Relaxed point defects in ScHo2Cu3O6 (P63/mcm)

Each is one defect in a periodic cell, named by the atoms that it adds and removes. Nearby atoms may have rearranged, and its site needn't be the most stable one. Unless it was free, the lattice is the bulk crystal's, which may come from another functional.

One O vacancy (Cu18Ho12O35Sc6, charge +2), relaxed in r2SCAN:
71
Lattice="8.8439 5.1061 0 0 10.2121 0 0 0 11.3417" pbc="T T T"
Ho 0.019 3.408 0.033
Sc 5.917 10.216 0.007
Ho 5.891 13.606 0.039
Sc 2.956 5.113 0.064
Ho 0.025 6.809 0.05
Ho 5.903 6.826 0.156
O 2.068 3.43 0.99
O 7.958 6.671 1.046
O 2.086 6.819 0.988
O 4.864 8.616 0.987
O 4.899 11.839 0.986
O 7.907 13.747 1.021
O 4.826 5.085 1.054
O 7.793 10.211 1.051
Cu 2.042 3.515 2.808
Cu 2.034 6.831 2.81
Cu 4.939 8.646 2.803
Cu 5.013 11.839 2.802
Cu 7.859 13.7 2.831
Cu 4.801 5.066 2.863
Cu 8.063 6.597 2.864
Cu 7.754 10.226 2.874
Cu 1.01 9.824 3.026
O 1.977 3.503 4.622
O 1.994 6.759 4.627
O 4.972 8.603 4.617
O 1.886 10.206 4.602
O 5.001 11.85 4.616
O 7.912 13.687 4.645
O 4.842 5.1 4.659
O 7.963 6.738 4.67
O 7.8 10.21 4.687
Ho 2.954 1.706 5.572
Sc 2.951 5.115 5.644
Ho 5.91 6.824 5.627
Ho 0.011 6.809 5.715
Ho 2.963 8.524 5.657
Sc 5.911 10.218 5.68
Ho 5.895 13.614 5.7
Sc 0.014 0.016 5.762
Ho 0.016 3.416 5.751
O 0.993 1.618 6.736
O 3.866 3.471 6.653
O 1.107 5.126 6.73
O 6.971 5.123 6.685
O 3.903 6.743 6.657
O 0.958 8.599 6.737
O 6.823 8.58 6.726
O 4.015 10.243 6.656
O 6.839 11.844 6.726
Cu 3.876 3.566 8.456
Cu 1.145 5.123 8.549
Cu 6.951 5.144 8.485
Cu 3.933 6.642 8.461
Cu 6.816 8.593 8.549
Cu 4.035 10.242 8.464
Cu 6.833 11.809 8.543
Cu 0.985 1.505 8.552
Cu 0.951 8.71 8.552
O 3.935 3.553 10.274
O 6.865 5.139 10.302
O 3.986 6.648 10.284
O 4.021 10.23 10.291
O 0.982 1.544 10.397
O 1.087 5.118 10.373
O 6.844 8.554 10.379
O 0.969 8.675 10.397
O 6.866 11.851 10.365
Ho 3.059 8.385 11.046
Ho 3.05 1.831 11.113
Sc 8.654 5.117 11.156

One O vacancy (Cu18Ho12O35Sc6, charge +1, atomic moments summing to 0.6 μB), loosely relaxed in r2SCAN:
71
Lattice="8.8439 5.1061 0 0 10.2121 0 0 0 11.3417" pbc="T T T"
Sc 2.925 5.105 0.032
Ho 5.88 6.815 0.042
Ho 8.831 8.507 0.012
Sc 5.896 10.21 0.01
Ho 8.832 11.913 0.059
O 2.004 3.476 1.035
O 4.813 5.084 0.99
O 2.023 6.742 1.036
O 7.882 6.715 1.011
O 4.926 8.586 1.014
O 4.951 11.854 0.996
O 7.85 13.714 0.998
O 7.768 10.2 1.053
Cu 1.5 10.136 2.738
Cu 4.766 5.093 2.803
Cu 8.093 6.589 2.821
Cu 4.932 8.672 2.828
Cu 4.969 11.781 2.811
Cu 8.078 13.833 2.806
Cu 2.017 3.48 2.858
Cu 2.023 6.784 2.86
Cu 7.746 10.205 2.878
O 4.831 5.109 4.613
O 7.971 6.743 4.639
O 4.96 8.612 4.641
O 1.895 10.202 4.597
O 4.978 11.823 4.625
O 7.961 13.692 4.627
O 1.997 3.484 4.668
O 2.013 6.752 4.671
O 7.803 10.208 4.693
Ho 5.917 6.816 5.61
Ho 2.961 11.906 5.627
Ho 5.917 13.616 5.622
Ho 0.021 3.404 5.746
Sc 2.964 5.112 5.667
Ho 0.022 6.818 5.714
Ho 2.958 8.525 5.686
Sc 0.038 10.212 5.673
Sc 5.91 10.217 5.689
O 6.976 5.113 6.649
O 0.981 1.607 6.733
O 3.917 3.476 6.655
O 1.104 5.118 6.726
O 3.93 6.734 6.669
O 0.961 8.604 6.745
O 6.826 8.571 6.711
O 4.025 10.231 6.715
O 6.835 11.861 6.699
Cu 3.855 3.498 8.466
Cu 1.134 5.118 8.54
Cu 7.008 5.12 8.46
Cu 3.876 6.691 8.479
Cu 6.799 8.609 8.529
Cu 4.003 10.232 8.535
Cu 6.811 11.795 8.513
Cu 0.976 1.491 8.554
Cu 0.956 8.705 8.565
O 3.85 3.469 10.294
O 6.914 5.124 10.278
O 3.877 6.725 10.304
O 6.825 8.578 10.347
O 6.85 11.823 10.331
O 0.972 1.551 10.398
O 1.056 5.117 10.357
O 0.959 8.649 10.407
O 3.964 10.219 10.364
Ho 2.983 1.778 11.302
Ho 5.88 3.396 11.296
Sc 8.69 5.108 11.262
Ho 2.989 8.431 11.264

One Ho vacancy (Cu18Ho11O36Sc6, charge -3), relaxed in r2SCAN:
71
Lattice="8.8439 5.1061 0 0 10.2121 0 0 0 11.3417" pbc="T T T"
Ho 5.896 13.61 0.013
O 4.908 5.149 0.991
O 4.874 11.88 0.994
O 7.906 13.595 0.99
O 2.286 3.567 1.112
O 7.852 6.45 1.109
O 2.025 6.746 1.064
O 4.938 8.583 1.069
O 1.888 10.187 1.069
O 7.559 10.405 1.113
Cu 4.817 5.123 2.793
Cu 4.927 11.82 2.795
Cu 7.932 13.692 2.792
Cu 2.174 3.557 2.879
Cu 7.902 6.547 2.875
Cu 2.057 6.743 2.868
Cu 4.929 8.626 2.872
Cu 1.859 10.166 2.872
Cu 7.626 10.309 2.879
O 4.813 5.131 4.622
O 4.94 11.812 4.624
O 7.933 13.69 4.621
O 2.002 3.478 4.686
O 7.908 6.734 4.683
O 2.03 6.767 4.689
O 4.915 8.585 4.694
O 1.897 10.174 4.694
O 7.775 10.206 4.687
Ho 5.896 3.404 5.562
Ho 2.948 1.701 5.663
Sc 2.95 5.108 5.663
Ho 0.002 6.811 5.656
Ho 5.895 6.805 5.66
Ho 8.842 8.507 5.676
Sc 5.894 10.211 5.667
Sc 8.843 15.315 5.668
Ho 2.947 8.506 5.779
O 3.924 3.48 6.641
O 1.071 5.11 6.649
O 6.945 5.073 6.639
O 6.818 11.871 6.64
O 0.941 1.624 6.65
O 3.908 6.705 6.712
O 0.906 8.58 6.712
O 6.831 8.582 6.652
O 4.029 10.241 6.709
Cu 0.952 1.434 8.456
Cu 3.916 3.519 8.464
Cu 6.991 5.058 8.461
Cu 1.221 5.205 8.457
Cu 3.908 6.702 8.542
Cu 0.911 8.574 8.542
Cu 6.667 8.671 8.459
Cu 4.03 10.242 8.538
Cu 6.783 11.833 8.464
O 1.001 1.335 10.222
O 1.286 5.289 10.222
O 6.564 8.674 10.225
O 3.91 3.478 10.266
O 6.96 5.082 10.264
O 3.97 6.775 10.344
O 0.94 8.488 10.342
O 3.94 10.258 10.34
O 6.824 11.851 10.266
Ho 2.791 1.789 11.338
Sc 2.969 5.113 11.336
Ho 0.003 6.621 11.336
Ho 6.058 6.895 11.335
Ho 2.951 8.51 11.319
Sc 0.002 10.184 11.339
Sc 5.878 10.22 11.34

One Ho vacancy (Cu18Ho11O36Sc6, charge -2, atomic moments summing to 1 μB), relaxed in r2SCAN:
71
Lattice="8.8439 5.1061 0 0 10.2121 0 0 0 11.3417" pbc="T T T"
Ho 5.894 13.609 0.005
O 4.908 5.151 0.996
O 4.871 11.882 0.995
O 7.905 13.592 0.991
O 2.285 3.575 1.114
O 7.857 6.451 1.111
O 2.026 6.744 1.063
O 4.938 8.585 1.069
O 1.886 10.19 1.069
O 7.553 10.403 1.114
Cu 4.81 5.121 2.795
Cu 4.928 11.818 2.797
Cu 7.939 13.686 2.791
Cu 2.185 3.578 2.874
Cu 7.904 6.547 2.873
Cu 2.057 6.744 2.865
Cu 4.936 8.628 2.871
Cu 1.852 10.165 2.87
Cu 7.613 10.303 2.873
O 4.814 5.127 4.621
O 4.942 11.814 4.624
O 7.93 13.689 4.618
O 2.005 3.479 4.677
O 7.909 6.732 4.677
O 2.03 6.762 4.686
O 4.922 8.583 4.69
O 1.892 10.178 4.69
O 7.775 10.203 4.678
Ho 5.898 13.615 5.575
Sc 2.951 5.109 5.665
Ho 0 6.811 5.652
Ho 5.895 6.804 5.661
Ho 8.842 8.508 5.674
Sc 5.892 10.212 5.667
Ho 2.95 11.91 5.666
Sc 8.841 15.312 5.67
Ho 2.948 8.509 5.768
O 3.919 3.481 6.643
O 6.947 5.077 6.646
O 6.821 11.866 6.645
O 0.939 1.625 6.655
O 1.07 5.109 6.653
O 3.907 6.707 6.714
O 0.908 8.578 6.713
O 6.833 8.582 6.658
O 4.03 10.238 6.712
Cu 0.94 1.43 8.459
Cu 3.912 3.522 8.464
Cu 6.987 5.062 8.467
Cu 1.226 5.198 8.459
Cu 3.91 6.703 8.542
Cu 0.911 8.577 8.541
Cu 6.671 8.674 8.463
Cu 4.029 10.241 8.54
Cu 6.787 11.826 8.467
O 1 1.331 10.219
O 1.288 5.282 10.219
O 6.567 8.678 10.223
O 3.906 3.481 10.265
O 6.961 5.083 10.269
O 3.973 6.777 10.34
O 0.94 8.485 10.34
O 3.936 10.26 10.34
O 6.824 11.848 10.267
Ho 2.794 1.79 11.336
Sc 2.98 5.122 11.332
Ho 0.005 6.622 11.337
Ho 6.058 6.895 11.339
Ho 2.949 8.51 11.325
Sc 0.001 10.174 11.34
Sc 5.864 10.226 11.339

One Cu vacancy (Cu17Ho12O36Sc6, charge -1), loosely relaxed in r2SCAN:
71
Lattice="8.8439 5.1061 0 0 10.2121 0 0 0 11.3417" pbc="T T T"
Ho 0 3.402 0.04
Ho 0.001 6.808 0.042
Ho 2.928 11.887 0.043
Ho 2.928 8.539 0.084
Sc 0.059 10.216 0.053
O 2.021 3.49 1.039
O 4.844 5.093 0.987
O 7.881 6.736 1.029
O 4.984 8.578 1.021
O 1.876 10.225 0.96
O 7.759 10.211 1.048
O 4.981 11.856 0.992
O 7.867 13.69 1.006
O 2.014 6.711 1.051
Cu 4.79 5.105 2.804
Cu 7.821 6.773 2.839
Cu 5.068 8.593 2.833
Cu 5.076 11.842 2.804
Cu 7.821 13.652 2.815
Cu 2.038 3.617 2.851
Cu 2.033 6.601 2.862
Cu 7.713 10.212 2.863
O 4.817 5.116 4.628
O 7.901 6.756 4.648
O 4.967 8.584 4.646
O 4.973 11.831 4.617
O 7.91 13.665 4.628
O 1.996 3.5 4.66
O 2.004 6.717 4.672
O 1.884 10.199 4.706
O 7.778 10.212 4.675
Ho 5.896 3.406 5.645
Ho 2.93 8.542 5.633
Sc 0.066 10.21 5.6
Ho 2.931 11.879 5.593
Ho 0.001 3.405 5.7
Sc 2.952 5.104 5.697
Ho 0.002 6.81 5.699
Ho 5.895 6.804 5.681
Sc 5.89 10.214 5.669
O 0.943 1.643 6.694
O 3.894 3.468 6.665
O 1.071 5.106 6.723
O 6.97 5.096 6.657
O 3.891 6.729 6.704
O 0.929 8.571 6.716
O 6.825 8.59 6.7
O 4.032 10.222 6.69
O 6.822 11.846 6.683
Cu 0.909 1.644 8.507
Cu 3.858 3.517 8.476
Cu 1.102 5.106 8.538
Cu 7.006 5.106 8.47
Cu 3.857 6.684 8.52
Cu 0.909 8.576 8.534
Cu 6.811 8.641 8.513
Cu 4.082 10.211 8.506
Cu 6.813 11.781 8.493
O 0.924 1.667 10.321
O 3.864 3.481 10.293
O 6.984 5.117 10.285
O 3.868 6.743 10.332
O 0.934 8.551 10.345
O 6.855 8.597 10.324
O 4.03 10.202 10.324
O 6.861 11.817 10.307
O 1.059 5.106 10.352
Ho 5.899 3.413 11.254
Sc 2.954 5.105 11.333
Ho 5.901 6.801 11.295
Sc 5.896 10.211 11.336

One Sc vacancy (Cu18Ho12O36Sc5, charge -3), loosely relaxed in r2SCAN:
71
Lattice="8.8439 5.1061 0 0 10.2121 0 0 0 11.3417" pbc="T T T"
Ho 0.007 3.35 0.017
Sc 2.951 5.106 0.002
Ho 0.002 6.858 0.015
Ho 2.902 8.53 0.005
Sc 5.9 10.21 0.001
O 4.969 8.6 0.99
O 7.752 10.21 1.018
O 4.967 11.823 0.988
O 2.026 3.488 1.076
O 4.821 5.097 1.069
O 2.017 6.718 1.08
O 7.732 7.013 1.141
O 2.216 10.221 1.135
O 7.731 13.421 1.133
Cu 4.981 8.632 2.797
Cu 7.71 10.212 2.826
Cu 4.988 11.785 2.797
Cu 2.052 3.549 2.875
Cu 4.754 5.102 2.869
Cu 2.045 6.667 2.878
Cu 7.82 6.882 2.893
Cu 2.049 10.212 2.886
Cu 7.824 13.546 2.888
O 4.941 8.577 4.626
O 7.792 10.216 4.65
O 4.949 11.841 4.62
O 2.011 3.5 4.696
O 4.794 5.112 4.686
O 2.015 6.717 4.7
O 7.916 6.743 4.695
O 1.881 10.205 4.689
O 7.921 13.676 4.692
Ho 5.89 3.401 5.634
Sc 5.892 10.213 5.607
Sc 0.002 0 5.667
Sc 2.949 5.104 5.738
Ho 0 6.802 5.704
Ho 5.893 6.811 5.651
Ho 2.952 8.513 5.684
Ho 8.842 8.519 5.693
Ho 2.958 11.912 5.656
O 0.951 1.625 6.647
O 6.958 5.101 6.628
O 6.812 8.601 6.648
O 6.809 11.831 6.647
O 3.902 3.462 6.7
O 1.066 5.104 6.719
O 3.901 6.744 6.71
O 0.941 8.594 6.655
O 4.041 10.218 6.655
Cu 1.029 1.785 8.449
Cu 6.769 5.104 8.427
Cu 3.86 3.532 8.525
Cu 1.134 5.104 8.542
Cu 3.864 6.683 8.54
Cu 1.024 8.437 8.455
Cu 6.799 8.656 8.467
Cu 4.106 10.209 8.474
Cu 6.796 11.764 8.466
O 1.095 1.92 10.203
O 6.621 5.109 10.179
O 1.105 8.287 10.207
O 3.877 3.501 10.333
O 3.876 6.714 10.347
O 6.842 8.602 10.269
O 4.033 10.209 10.273
O 6.841 11.819 10.267
O 1.089 5.106 10.35
Ho 2.902 1.681 11.33
Ho 5.944 6.781 11.331
Ho 5.945 13.64 11.323

One Sc vacancy (Cu18Ho12O36Sc5, charge -2, atomic moments summing to 1 μB), loosely relaxed in r2SCAN:
71
Lattice="8.8439 5.1061 0 0 10.2121 0 0 0 11.3417" pbc="T T T"
Ho 0 3.36 0.015
Sc 2.951 5.109 0.013
Ho 2.918 8.53 -0.001
Ho 8.839 11.958 0.008
O 4.97 8.602 0.993
O 7.747 10.213 1.007
O 4.966 11.819 0.982
O 2.021 3.485 1.074
O 4.826 5.102 1.062
O 2.014 6.725 1.085
O 7.733 7.013 1.144
O 2.211 10.214 1.139
O 7.746 13.427 1.132
Cu 4.983 8.623 2.797
Cu 7.71 10.214 2.809
Cu 4.988 11.782 2.783
Cu 2.05 3.543 2.875
Cu 4.765 5.101 2.862
Cu 2.04 6.674 2.886
Cu 7.831 6.85 2.889
Cu 2.013 10.21 2.884
Cu 7.838 13.577 2.881
O 4.947 8.571 4.623
O 7.796 10.214 4.634
O 4.95 11.845 4.608
O 2.018 3.503 4.693
O 4.799 5.106 4.68
O 2.013 6.715 4.705
O 7.908 6.739 4.694
O 1.881 10.208 4.688
O 7.911 13.681 4.686
Ho 5.891 3.4 5.649
Sc 5.898 10.208 5.602
Sc 0 0 5.672
Ho 2.953 1.709 5.659
Ho 0.006 3.414 5.681
Sc 2.949 5.11 5.736
Ho 0.004 6.802 5.693
Ho 5.885 6.812 5.659
Ho 2.955 8.5 5.675
O 6.957 5.106 6.646
O 4.039 10.216 6.638
O 6.816 11.824 6.644
O 0.946 1.63 6.65
O 3.901 3.467 6.709
O 1.064 5.104 6.739
O 3.902 6.746 6.717
O 0.942 8.591 6.657
O 6.822 8.601 6.655
Cu 1.011 1.753 8.453
Cu 3.857 3.541 8.534
Cu 6.822 5.1 8.451
Cu 3.867 6.69 8.543
Cu 1.013 8.467 8.46
Cu 6.801 8.652 8.475
Cu 4.095 10.213 8.456
Cu 6.795 11.766 8.462
Cu 1.125 5.107 8.566
O 1.091 1.902 10.203
O 6.632 5.105 10.194
O 1.107 8.294 10.205
O 3.874 3.504 10.335
O 3.875 6.714 10.347
O 6.841 8.595 10.273
O 4.029 10.21 10.257
O 6.834 11.823 10.263
O 1.087 5.106 10.369
Ho 5.932 6.791 11.334
Sc 5.895 10.207 11.328
Ho 2.915 11.894 11.327
Ho 5.934 13.629 11.332

One interstitial O atom (Cu18Ho12O37Sc6, charge -2), loosely relaxed in r2SCAN:
73
Lattice="8.8439 5.1061 0 0 10.2121 0 0 0 11.3417" pbc="T T T"
Ho 5.899 6.8 0.16
Ho 8.842 11.916 0.247
Ho 2.946 1.705 0.577
O 1.884 3.631 0.991
O 4.826 5.014 0.992
O 2.099 6.78 1.023
O 7.978 6.764 0.994
O 4.89 8.624 0.988
O 1.805 10.033 0.957
O 7.761 10.111 1.019
O 5.151 11.872 0.964
O 7.814 13.752 0.986
Cu 1.937 3.687 2.845
Cu 4.757 5 2.813
Cu 8.024 6.728 2.814
Cu 4.905 8.692 2.809
Cu 1.724 10.022 2.804
Cu 5.183 11.786 2.814
O 2.948 11.907 2.82
Cu 7.874 13.803 2.811
Cu 2.126 6.723 2.854
Cu 7.701 10.113 2.852
O 4.816 5.025 4.637
O 7.979 6.775 4.639
O 4.885 8.631 4.635
O 7.837 13.73 4.644
O 1.879 3.631 4.693
O 2.092 6.772 4.68
O 1.809 10.009 4.659
O 7.78 10.114 4.679
O 5.16 11.863 4.662
Ho 2.951 11.905 5.057
Ho 0.005 6.804 5.469
Ho 5.893 6.811 5.467
Sc 2.943 5.091 5.711
Sc 0.016 10.209 5.68
Sc 5.891 10.225 5.692
Ho 5.879 13.594 5.83
Ho 0.027 3.396 5.872
Ho 2.943 8.535 5.858
O 1.052 1.578 6.637
O 3.809 3.396 6.647
O 3.997 10.329 6.641
O 1.051 5.213 6.726
O 6.949 5.19 6.675
O 3.983 6.706 6.687
O 0.855 8.516 6.705
O 6.76 8.518 6.68
O 6.935 11.811 6.7
Cu 1.133 1.564 8.471
Cu 3.743 3.335 8.482
Cu 6.967 5.223 8.486
Cu 1.061 5.272 8.53
Cu 4.001 6.669 8.494
Cu 0.813 8.493 8.507
Cu 6.726 8.51 8.488
Cu 3.974 10.411 8.476
Cu 6.975 11.773 8.5
O 1.046 1.597 10.316
O 3.792 3.404 10.326
O 1.04 5.229 10.332
O 6.946 5.194 10.293
O 3.965 6.7 10.304
O 0.853 8.492 10.308
O 6.775 8.523 10.298
O 3.997 10.322 10.32
O 6.959 11.797 10.306
Ho 2.939 8.53 11.138
Ho 5.881 13.598 11.12
Ho 0.023 3.399 11.154
Sc 2.939 5.095 11.313
Sc 0.01 10.21 11.276
Sc 5.893 10.221 11.29

One interstitial O atom (Cu18Ho12O37Sc6, charge -1, atomic moments summing to 1 μB), loosely relaxed in r2SCAN:
73
Lattice="8.8439 5.1061 0 0 10.2121 0 0 0 11.3417" pbc="T T T"
Ho 5.897 6.794 0.152
Ho 8.842 11.913 0.234
Ho 2.951 1.718 0.458
O 1.869 3.612 0.99
O 4.824 5.008 0.989
O 2.097 6.773 1.036
O 7.975 6.768 0.993
O 4.893 8.621 0.987
O 1.83 10.069 0.972
O 7.758 10.111 1.03
O 5.137 11.864 0.977
O 7.814 13.746 0.994
O 3.057 1.883 2.826
Cu 1.889 3.54 2.832
Cu 4.802 5.017 2.807
Cu 8.014 6.739 2.812
Cu 4.887 8.666 2.805
Cu 1.779 10.017 2.805
Cu 5.065 11.797 2.822
Cu 7.855 13.797 2.814
Cu 2.132 6.775 2.861
Cu 7.725 10.096 2.857
O 4.814 5.018 4.631
O 7.98 6.774 4.637
O 4.886 8.63 4.63
O 1.836 10.043 4.646
O 7.839 13.724 4.64
O 1.866 3.613 4.674
O 2.086 6.768 4.678
O 7.78 10.117 4.675
O 5.147 11.857 4.661
Ho 2.956 11.916 5.174
Ho 0.005 6.803 5.495
Ho 5.892 6.806 5.466
Sc 2.942 5.097 5.711
Sc 0.018 10.208 5.673
Sc 5.893 10.215 5.7
Ho 5.889 13.6 5.836
Ho 0.013 3.393 5.882
Ho 2.947 8.532 5.852
O 1.057 1.578 6.638
O 3.804 3.391 6.642
O 3.995 10.331 6.646
O 1.058 5.201 6.725
O 6.957 5.187 6.67
O 3.976 6.698 6.682
O 0.863 8.527 6.705
O 6.753 8.516 6.677
O 6.926 11.807 6.7
Cu 1.12 1.558 8.47
Cu 3.743 3.342 8.478
Cu 6.983 5.218 8.484
Cu 1.078 5.257 8.531
Cu 3.978 6.656 8.491
Cu 0.821 8.506 8.513
Cu 6.719 8.513 8.484
Cu 3.984 10.401 8.479
Cu 6.964 11.77 8.502
O 1.048 1.596 10.312
O 3.79 3.398 10.323
O 1.045 5.222 10.335
O 6.956 5.189 10.293
O 3.954 6.696 10.304
O 0.858 8.502 10.32
O 6.766 8.524 10.294
O 3.994 10.325 10.321
O 6.951 11.793 10.31
Ho 0.007 3.397 11.136
Ho 5.89 13.604 11.117
Ho 2.941 8.527 11.151
Sc 2.94 5.101 11.306
Sc 0.01 10.213 11.289
Sc 5.894 10.211 11.282

One interstitial Ho atom (Cu18Ho13O36Sc6, charge +3), loosely relaxed in r2SCAN:
73
Lattice="8.8439 5.1061 0 0 10.2121 0 0 0 11.3417" pbc="T T T"
O 2.003 3.455 0.983
O 4.837 5.1 0.994
O 7.895 6.724 0.992
O 2.005 6.758 0.978
O 7.78 10.209 0.982
O 7.887 13.698 0.994
O 4.873 8.696 1.195
O 2.193 10.212 1.225
O 4.861 11.732 1.196
Cu 2.009 3.494 2.799
Cu 4.917 5.087 2.796
Cu 1.999 6.727 2.792
Cu 7.851 6.682 2.795
Cu 5.573 7.873 2.82
Cu 1.085 10.121 2.812
Ho 3.957 10.223 2.813
Cu 7.783 10.194 2.794
Cu 5.451 12.66 2.81
Cu 7.83 13.757 2.795
O 4.867 8.698 4.433
O 2.16 10.209 4.424
O 4.861 11.73 4.422
O 2.01 3.448 4.619
O 4.846 5.107 4.602
O 7.894 6.727 4.601
O 2.01 6.762 4.613
O 7.774 10.212 4.609
O 7.89 13.7 4.601
Ho 0.003 3.416 5.641
Sc 2.933 5.106 5.597
Ho 0.004 6.799 5.639
Ho 5.88 3.41 5.668
Sc 8.799 5.109 5.65
Ho 5.886 6.806 5.663
Ho 2.941 8.492 5.748
Sc 5.92 10.211 5.668
Ho 2.94 1.721 5.75
O 0.919 1.584 6.64
O 1.077 5.108 6.644
O 6.957 5.108 6.645
O 0.92 8.631 6.64
O 6.803 8.587 6.643
O 6.803 11.841 6.637
O 3.899 3.497 6.655
O 3.901 6.714 6.653
O 4.055 10.213 6.656
Cu 0.889 1.509 8.466
Cu 3.891 3.525 8.472
Cu 1.115 5.108 8.461
Cu 7.001 5.11 8.471
Cu 3.892 6.683 8.472
Cu 6.749 8.634 8.472
Cu 0.892 8.697 8.468
Cu 4.128 10.214 8.471
Cu 6.748 11.788 8.466
O 0.923 1.573 10.299
O 3.894 3.487 10.294
O 1.071 5.108 10.283
O 6.946 5.108 10.3
O 3.9 6.724 10.295
O 0.926 8.636 10.302
O 6.792 8.584 10.304
O 4.055 10.214 10.292
O 6.796 11.837 10.3
Ho 2.93 1.713 11.215
Ho 2.937 8.499 11.217
Ho 0.001 3.409 11.287
Ho 5.878 3.399 11.286
Sc 2.928 5.107 11.334
Sc 8.781 5.105 11.278
Ho 0.002 6.804 11.294
Ho 5.875 6.81 11.302
Sc 5.917 10.212 11.287

One interstitial Ho atom (Cu18Ho13O36Sc6, charge +2, atomic moments summing to 0.7 μB), loosely relaxed in r2SCAN:
73
Lattice="8.8439 5.1061 0 0 10.2121 0 0 0 11.3417" pbc="T T T"
Ho 0.008 6.8 0.018
Ho 5.879 6.809 0.134
O 1.975 3.474 0.975
O 4.813 5.02 0.98
O 7.974 6.724 0.975
O 2.038 6.76 0.979
O 7.785 10.17 0.98
O 7.871 13.7 0.987
O 4.826 8.765 1.213
O 2.202 10.206 1.232
O 4.883 11.762 1.18
Cu 1.984 3.484 2.799
Cu 4.954 5.119 2.798
Cu 2.064 6.711 2.792
Cu 7.811 6.664 2.799
Cu 5.461 7.701 2.811
Cu 7.809 10.129 2.793
Ho 3.961 10.202 2.812
Cu 1.043 10.394 2.807
Cu 5.309 12.749 2.81
Cu 7.807 13.796 2.796
O 4.825 8.764 4.408
O 2.195 10.203 4.395
O 4.884 11.756 4.437
O 1.983 3.466 4.626
O 4.816 5.028 4.62
O 7.971 6.727 4.625
O 2.042 6.763 4.614
O 7.781 10.173 4.611
O 7.874 13.701 4.61
Ho 5.883 6.81 5.483
Sc 2.943 5.106 5.623
Ho 0.009 6.795 5.578
Ho 2.94 1.724 5.697
Ho 5.884 3.399 5.711
Sc 8.782 5.105 5.662
Ho 8.842 8.511 5.709
Sc 5.916 10.203 5.66
Ho 2.953 8.503 5.761
O 0.952 1.562 6.648
O 6.941 5.14 6.636
O 3.949 6.727 6.642
O 6.759 8.549 6.634
O 0.918 8.609 6.638
O 6.834 11.816 6.639
O 3.883 3.478 6.665
O 1.074 5.134 6.652
O 4.054 10.236 6.659
Cu 0.945 1.482 8.466
Cu 3.865 3.498 8.473
Cu 1.11 5.145 8.462
Cu 6.971 5.177 8.469
Cu 3.973 6.71 8.474
Cu 6.686 8.57 8.473
Cu 0.896 8.668 8.469
Cu 4.125 10.241 8.47
Cu 6.788 11.756 8.467
O 0.954 1.555 10.289
O 3.875 3.471 10.285
O 1.071 5.132 10.28
O 6.939 5.143 10.306
O 3.952 6.735 10.309
O 6.748 8.546 10.316
O 0.922 8.611 10.304
O 4.052 10.239 10.287
O 6.83 11.812 10.3
Ho 2.948 8.508 11.199
Ho 8.839 8.503 11.221
Ho 5.884 13.608 11.235
Ho 2.931 1.717 11.265
Sc 2.942 5.109 11.316
Sc 8.781 5.102 11.277
Sc 5.911 10.205 11.296

One interstitial Cu atom (Cu19Ho12O36Sc6, charge +1), loosely relaxed in r2SCAN:
73
Lattice="8.8439 5.1061 0 0 10.2121 0 0 0 11.3417" pbc="T T T"
Sc 2.941 5.098 0.005
Sc 8.822 5.107 0.002
Ho 5.893 6.797 0.015
Ho 8.839 8.508 0.038
Ho 8.839 11.912 0.034
O 2.037 3.43 0.975
O 4.823 5.1 1.028
O 2.039 6.772 0.969
O 4.898 8.6 1.023
O 1.931 10.213 0.977
O 7.736 10.212 1.01
O 4.906 11.832 1.004
O 7.892 13.702 1.034
O 7.9 6.722 1.052
Cu 3.836 10.217 1.988
Cu 2.034 3.507 2.791
Cu 4.829 5.117 2.845
Cu 2.039 6.711 2.785
Cu 5.074 8.404 2.846
Cu 1.642 10.197 2.8
Cu 7.735 10.208 2.824
Cu 5.091 12.024 2.822
Cu 7.902 6.691 2.873
Cu 7.91 13.743 2.851
O 1.996 3.491 4.608
O 2.001 6.725 4.601
O 5.001 8.542 4.647
O 1.835 10.202 4.603
O 7.784 10.209 4.633
O 5.007 11.883 4.622
O 4.857 5.111 4.658
O 7.897 6.734 4.681
O 7.905 13.694 4.66
Sc 2.949 5.109 5.633
Ho 2.953 8.504 5.611
Ho 2.953 11.913 5.585
Ho 0.006 3.411 5.678
Ho 5.911 3.413 5.712
Ho 0.009 6.803 5.665
Ho 5.908 6.802 5.734
Sc 0.004 10.213 5.68
Sc 5.914 10.214 5.652
O 3.864 3.467 6.648
O 4.018 10.222 6.625
O 0.978 1.63 6.658
O 1.089 5.108 6.697
O 6.993 5.101 6.732
O 3.863 6.737 6.66
O 0.966 8.582 6.658
O 6.843 8.61 6.702
O 6.843 11.825 6.683
Cu 4.083 10.216 8.442
Cu 0.894 1.592 8.467
Cu 3.861 3.546 8.458
Cu 1.116 5.107 8.521
Cu 7.035 5.108 8.54
Cu 3.861 6.661 8.466
Cu 0.897 8.627 8.464
Cu 6.809 8.641 8.513
Cu 6.812 11.783 8.492
O 0.877 1.628 10.289
O 3.91 3.521 10.272
O 1.054 5.106 10.341
O 3.914 6.688 10.283
O 0.877 8.588 10.285
O 6.832 8.572 10.331
O 4.041 10.21 10.26
O 6.837 11.846 10.312
O 6.962 5.117 10.351
Ho 2.921 1.744 11.125
Ho 2.919 8.47 11.129
Sc 5.924 10.214 11.249
Ho 5.891 3.417 11.326
